Relaxed structures from a DFT study of interstitial H near the interface of GeO2 on Ge(001)

They can include metastable forms and reference structures, such as a clean host or a free molecule. Learned potentials proposed many of the starting structures, and made any amorphous part.

A periodic cell (Ge248H13O126, charge -1), relaxed in HSE06:
387
Lattice="11.3532 11.3532 0 -11.3532 11.3532 0 0.4811 -0.3806 28.5721" pbc="T T T"
H -7.024 9.303 0.065
H 4.329 9.295 0.063
O -6.343 16.198 0.139
O 5.005 16.199 0.139
O -5.542 11.902 0.572
O 5.808 11.896 0.576
O -2.776 8.24 0.813
O -8.194 14.187 0.848
O 3.158 14.186 0.845
O -2.772 19.597 0.813
H -0.195 5.438 1.032
H -0.189 16.794 1.036
Ge 2.018 7.425 1.297
Ge -1.591 9.477 1.326
Ge -4.148 12.717 1.32
Ge 7.202 12.711 1.323
Ge 2.022 18.778 1.295
Ge -1.586 20.831 1.335
Ge 1.967 13.007 1.447
Ge -1.169 4.371 1.536
Ge -7.496 9.168 1.497
Ge 3.857 9.166 1.495
Ge -9.384 13.01 1.454
Ge -7.078 15.388 1.527
Ge 4.273 15.386 1.527
Ge -1.166 15.726 1.533
Ge -3.9 7.117 1.663
Ge -3.897 18.473 1.66
Ge 0.19 8.39 2.671
Ge -8.305 11.176 2.718
Ge -2.75 11.196 2.661
Ge 3.048 11.175 2.714
Ge 8.604 11.195 2.665
Ge 0.194 19.74 2.675
Ge 0.171 2.751 2.76
Ge 2.933 5.638 2.763
Ge -5.448 14.134 2.837
Ge 0.171 14.103 2.757
Ge 5.904 14.132 2.837
Ge 2.933 16.991 2.763
Ge -5.62 8.36 2.864
Ge 5.734 8.36 2.863
Ge -2.617 5.592 3.032
Ge -2.616 16.946 3.029
Ge -1.282 12.615 4.093
Ge 10.071 12.615 4.096
Ge 1.542 4.195 4.199
Ge -9.835 9.877 4.156
Ge -4.169 9.865 4.176
Ge 1.517 9.877 4.154
Ge 7.183 9.865 4.177
Ge -6.866 12.603 4.168
Ge 4.486 12.601 4.166
Ge 1.541 15.547 4.197
Ge -4.099 4.16 4.318
Ge 4.396 6.911 4.28
Ge -1.142 7.037 4.276
Ge -4.098 15.515 4.317
Ge 4.396 18.263 4.281
Ge -1.141 18.389 4.276
Ge -8.337 14.078 5.539
Ge 3.016 14.077 5.537
Ge -2.643 2.687 5.609
Ge -8.394 8.422 5.588
Ge 2.959 8.422 5.587
Ge -2.682 8.455 5.574
Ge 0.109 11.254 5.599
Ge -2.643 14.04 5.607
Ge -2.682 19.808 5.574
Ge 0.108 22.607 5.6
Ge 0.199 5.58 5.697
Ge -5.502 11.251 5.672
Ge 5.851 11.252 5.672
Ge -5.541 16.898 5.713
Ge 0.198 16.932 5.697
Ge 5.812 16.896 5.713
Ge -1.251 4.133 7.04
Ge -4.083 7.02 7.013
Ge -6.955 9.816 7.027
Ge -1.291 9.845 7.045
Ge 4.399 9.817 7.026
Ge 10.059 9.846 7.047
Ge -9.787 12.685 6.971
Ge 1.568 12.683 6.97
Ge -1.251 15.486 7.04
Ge -4.085 18.375 7.014
Ge 1.607 7.003 7.08
Ge -4.067 12.661 7.062
Ge 7.287 12.661 7.063
Ge -6.961 15.456 7.066
Ge 4.394 15.453 7.066
Ge 1.607 18.357 7.079
Ge -2.685 5.578 8.42
Ge -5.511 8.41 8.45
Ge -8.382 11.26 8.403
Ge 2.976 11.261 8.404
Ge 0.182 14.079 8.45
Ge -2.685 16.934 8.418
Ge 0.18 2.725 8.453
Ge 3.009 5.562 8.492
Ge 0.141 8.411 8.452
Ge 5.843 8.415 8.452
Ge 8.675 11.249 8.506
Ge -2.676 11.25 8.502
Ge -5.509 14.066 8.466
Ge 5.844 14.063 8.468
Ge 3.008 16.912 8.488
Ge 0.137 19.763 8.451
Ge -4.095 4.173 9.844
Ge -9.776 9.836 9.834
Ge 1.585 9.833 9.833
Ge -6.964 12.653 9.846
Ge -4.099 15.533 9.841
Ge -1.231 1.316 9.893
Ge 1.578 4.137 9.9
Ge -6.904 6.98 9.884
Ge -1.278 6.978 9.864
Ge 4.448 6.988 9.887
Ge -4.113 9.825 9.899
Ge 7.235 9.829 9.906
Ge 4.393 12.649 9.852
Ge -1.227 12.668 9.888
Ge 1.58 15.489 9.898
Ge -1.283 18.334 9.864
Ge -2.656 14.142 11.243
Ge 0.185 -0.134 11.291
Ge 3.017 2.714 11.314
Ge -2.662 2.78 11.257
Ge 0.143 5.568 11.288
Ge 5.849 5.556 11.306
Ge -8.341 8.435 11.255
Ge -2.687 8.391 11.306
Ge 3.021 8.445 11.267
Ge 8.662 8.392 11.308
Ge -5.578 11.24 11.282
Ge 0.199 11.225 11.282
Ge 5.773 11.24 11.298
Ge 3.017 14.067 11.312
Ge 0.139 16.918 11.28
Ge 5.843 16.892 11.306
Ge 1.597 7.005 12.636
Ge -4.149 12.744 12.569
Ge 7.202 12.74 12.594
Ge 1.591 18.354 12.63
Ge 1.623 1.25 12.72
Ge -1.254 4.158 12.739
Ge 4.425 4.152 12.738
Ge -4.118 6.965 12.722
Ge 7.225 6.988 12.736
Ge -1.212 9.799 12.686
Ge 10.118 9.806 12.701
Ge 1.639 12.595 12.722
Ge -1.256 15.512 12.737
Ge 4.433 15.484 12.749
Ge -6.977 9.836 12.758
Ge 4.377 9.841 12.786
Ge -2.721 11.316 13.881
Ge 8.592 11.287 13.923
Ge 0.212 2.681 14.084
Ge 2.976 5.611 14.096
Ge -5.576 8.367 14.135
Ge 0.249 8.383 14.129
Ge 0.221 14.036 14.065
Ge -5.496 14.069 14.139
Ge 2.962 16.947 14.079
Ge -2.682 16.955 14.147
Ge 0.231 19.724 14.117
Ge -2.687 5.589 14.158
Ge 5.793 8.396 14.177
Ge 5.832 14.033 14.176
Ge -8.365 11.23 14.276
Ge 3.016 11.262 14.307
Ge -4.047 9.863 15.298
Ge 7.198 9.959 15.417
Ge -1.283 12.605 15.362
Ge 10.049 12.605 15.365
Ge 1.617 4.126 15.481
Ge -1.181 6.965 15.533
Ge 1.629 15.455 15.482
Ge -1.191 18.325 15.546
Ge 4.262 7.059 15.623
Ge -6.836 12.621 15.638
Ge -4.097 15.522 15.554
Ge 7.255 15.497 15.558
Ge 4.276 18.371 15.6
Ge 1.586 9.767 15.72
Ge 4.607 12.532 15.743
Ge 1.543 21.118 15.714
Ge -2.185 8.946 16.543
Ge 9.117 8.96 16.523
Ge -0.447 10.761 16.699
Ge 10.873 10.763 16.703
Ge -2.404 2.883 16.796
Ge -2.405 14.238 16.773
Ge 3.334 3.047 16.9
Ge -0.01 5.278 16.875
Ge 5.635 5.474 16.861
Ge -5.327 11.135 16.887
Ge 3.357 14.358 16.887
Ge -0.005 16.616 16.859
Ge 5.636 16.798 16.864
Ge 6.36 11.443 17.195
O -1.25 4.103 17.311
Ge 3.014 8.465 17.319
O -1.254 15.448 17.3
Ge 2.957 19.739 17.261
O 4.494 4.258 17.49
O 4.469 15.619 17.495
H -4.432 11.983 17.79
H 0.596 5.678 18.201
O -4.961 6.413 18.152
O 6.424 6.38 18.17
O -2.923 8.783 18.154
O 8.457 8.767 18.167
H 0.602 16.986 18.192
Ge 4.86 9.817 18.338
O -0.526 11.471 18.335
O 10.863 11.483 18.34
O -2.882 13.509 18.321
O 8.493 13.52 18.348
O 2.559 2.459 18.378
Ge -6.649 9.721 18.371
O 2.516 13.833 18.36
O 2.108 7.486 18.585
O 2.138 18.743 18.558
O 3.927 11.019 19.271
O -7.375 11.069 19.258
O -0.626 18.785 19.332
O -0.654 7.505 19.367
O -5.822 8.728 19.591
O 5.541 8.716 19.59
O -4.623 15.216 19.554
O 6.741 15.256 19.564
Ge -2.104 19.691 19.646
O 1.161 21.031 19.622
Ge -4.988 7.204 19.708
Ge 6.393 7.211 19.71
Ge -2.151 8.383 19.658
Ge 0.981 8.01 19.818
O 1.094 9.745 19.782
Ge -3.107 14.362 19.814
Ge 8.241 14.374 19.832
Ge 1.002 19.302 19.776
Ge 11.148 10.737 19.875
Ge -0.3 10.787 19.91
Ge 2.626 2.96 20.042
Ge 2.591 14.303 20.029
O -1.732 4.007 20.215
O -1.734 15.355 20.186
O 3.85 4.172 20.284
O 3.846 15.479 20.291
O 1.115 3.72 20.427
O -3.393 7.444 20.421
O 7.997 7.426 20.422
O 1.111 15.114 20.438
O 9.809 9.776 20.478
O -1.673 9.851 20.486
Ge -5.841 15.764 20.698
Ge 5.498 15.762 20.702
O -5.735 6.136 20.887
O 5.67 6.13 20.901
Ge -7.36 11.579 20.908
Ge 3.933 11.578 20.897
O 0.243 0.624 20.975
O 0.078 12.098 20.954
O 2.804 12.894 21.028
O -8.44 12.929 21.056
O -3.313 13.263 21.152
O 8.011 13.273 21.162
Ge -0.381 3.861 21.299
O 5.529 12.134 21.32
Ge -0.394 15.249 21.291
O -5.741 12.046 21.354
O 1.261 7.532 21.475
O 1.262 18.927 21.462
H 7.236 10.174 21.705
O -7.831 10.239 21.907
O 3.5 10.257 21.94
H 7.928 10.4 21.855
Ge -4.774 13.276 22.106
Ge 6.544 13.293 22.11
O -0.443 16.776 22.084
O -0.409 5.354 22.15
O -5.471 14.879 22.161
O 5.89 14.915 22.179
O -0.639 2.67 22.535
Ge -0.061 1.037 22.634
O -5.671 8.404 22.587
O 5.646 8.386 22.585
Ge -0.123 12.458 22.643
O -0.647 14.113 22.582
Ge 0.442 6.705 22.783
Ge 0.435 18.087 22.764
Ge -6.919 9.5 23.185
Ge 4.42 9.5 23.197
O -1.281 11.347 23.265
O 10.124 11.289 23.257
O 3.403 2.88 23.64
O -0.905 7.524 23.598
O 3.402 14.196 23.613
O -0.9 18.899 23.603
O 1.327 0.98 23.692
O -3.653 6.415 23.702
O 1.279 12.349 23.679
O -4.376 12.896 23.743
O 6.955 12.902 23.741
O -3.65 17.773 23.697
Ge -5.24 7.166 23.769
Ge 6.111 7.164 23.768
O 1.714 6.269 23.902
O 1.711 17.627 23.869
H 3.906 3.598 24.033
O 4.671 6.138 23.988
H 3.911 14.916 23.995
O 4.668 17.497 23.965
O -8.107 8.627 24.117
O 3.243 8.628 24.142
O -6.301 10.813 24.153
O 5.065 10.804 24.16
Ge 3.186 18.293 24.548
Ge 2.106 2.247 24.602
Ge -2.118 6.713 24.593
Ge 3.191 6.94 24.569
O -3.42 10.383 24.632
Ge -4.782 11.473 24.649
Ge 2.1 13.59 24.588
Ge -2.114 18.072 24.587
O 7.952 10.408 24.658
Ge 6.576 11.478 24.655
O 0.962 3.525 24.893
Ge -1.816 11.077 24.907
Ge 9.563 11.088 24.903
O 1.002 14.899 24.91
O -1.327 5.246 25.128
O -1.31 16.604 25.102
O -5.319 8.215 25.174
O 6.049 8.223 25.167
O -0.88 9.786 25.589
O 10.46 9.792 25.625
H 9.58 12.372 25.707
H -1.826 12.332 25.754
Ge -0.128 4.308 25.984
O -2.626 7.627 26.008
O -8.552 12.894 26.037
O 2.798 12.865 26.012
Ge -0.121 15.668 25.978
O -2.621 18.97 26.011
O 3.079 6.7 26.297
O -4.936 12.031 26.296
O 6.411 12.036 26.303
O 3.072 18.049 26.276
Ge -4.258 8.008 26.524
Ge 7.1 8.009 26.522
O -9.661 10.229 26.479
O 1.693 10.206 26.488
O -0.984 3.016 26.806
O -0.983 14.375 26.793
O 0.474 7.744 26.941
Ge 0.179 9.453 26.904
O 0.487 19.112 26.946
Ge 0.19 20.819 26.919
Ge -8.689 11.525 27.087
Ge 2.66 11.512 27.081
O 0.847 5.111 27.201
O 0.832 16.479 27.206
O -4.945 6.608 27.291
O 6.407 6.61 27.287
Ge 1.734 6.621 27.437
Ge 1.739 17.978 27.432
O 6.894 9.45 27.484
O -4.458 9.452 27.483
O -7.152 10.786 27.464
O 4.198 10.781 27.469
Ge -5.415 10.935 27.551
Ge 5.936 10.932 27.553
O -3.249 4.338 27.682
O -3.244 15.697 27.677
Ge -2.001 3.226 28.225
Ge -1.995 14.586 28.217
Ge -4.407 5.414 28.449
O -0.526 9.914 28.438
Ge -4.404 16.771 28.444
O -9.557 12.015 28.517
O 1.794 12.018 28.508
O -0.502 21.274 28.46
O -2.734 13.019 28.552
O 8.616 13.011 28.555
